Relaxed crystal structures

Co4Al3Sn (R-3m), relaxed in r2SCAN:
{"group": "R-3m", "cell": {"a": 4.108, "c": 20.336}, "sites": [["Co", "6c", 0, 0, 0.1215], ["Co", "6c", 0, 0, 0.3734], ["Al", "3a", 0, 0, 0], ["Al", "6c", 0, 0, 0.2548], ["Sn", "3b", 0, 0, 0.5]]}

Co4In3Sn (R-3m), relaxed in r2SCAN:
{"group": "R-3m", "cell": {"a": 4.394, "c": 21.536}, "sites": [["Co", "6c", 0, 0, 0.1271], ["Co", "6c", 0, 0, 0.3772], ["In", "3a", 0, 0, 0], ["In", "6c", 0, 0, 0.2521], ["Sn", "3b", 0, 0, 0.5]]}

Co4Ga3Pb (R-3m), relaxed in r2SCAN:
{"group": "R-3m", "cell": {"a": 4.052, "c": 22.685}, "sites": [["Co", "6c", 0, 0, 0.1086], ["Co", "6c", 0, 0, 0.371], ["Ga", "3a", 0, 0, 0], ["Ga", "6c", 0, 0, 0.2621], ["Pb", "3b", 0, 0, 0.5]]}

Co4Al3Ge (R-3m), relaxed in r2SCAN:
{"group": "R-3m", "cell": {"a": 4.019, "c": 19.694}, "sites": [["Co", "6c", 0, 0, 0.1263], ["Co", "6c", 0, 0, 0.3765], ["Al", "3a", 0, 0, 0], ["Al", "6c", 0, 0, 0.2526], ["Ge", "3b", 0, 0, 0.5]]}
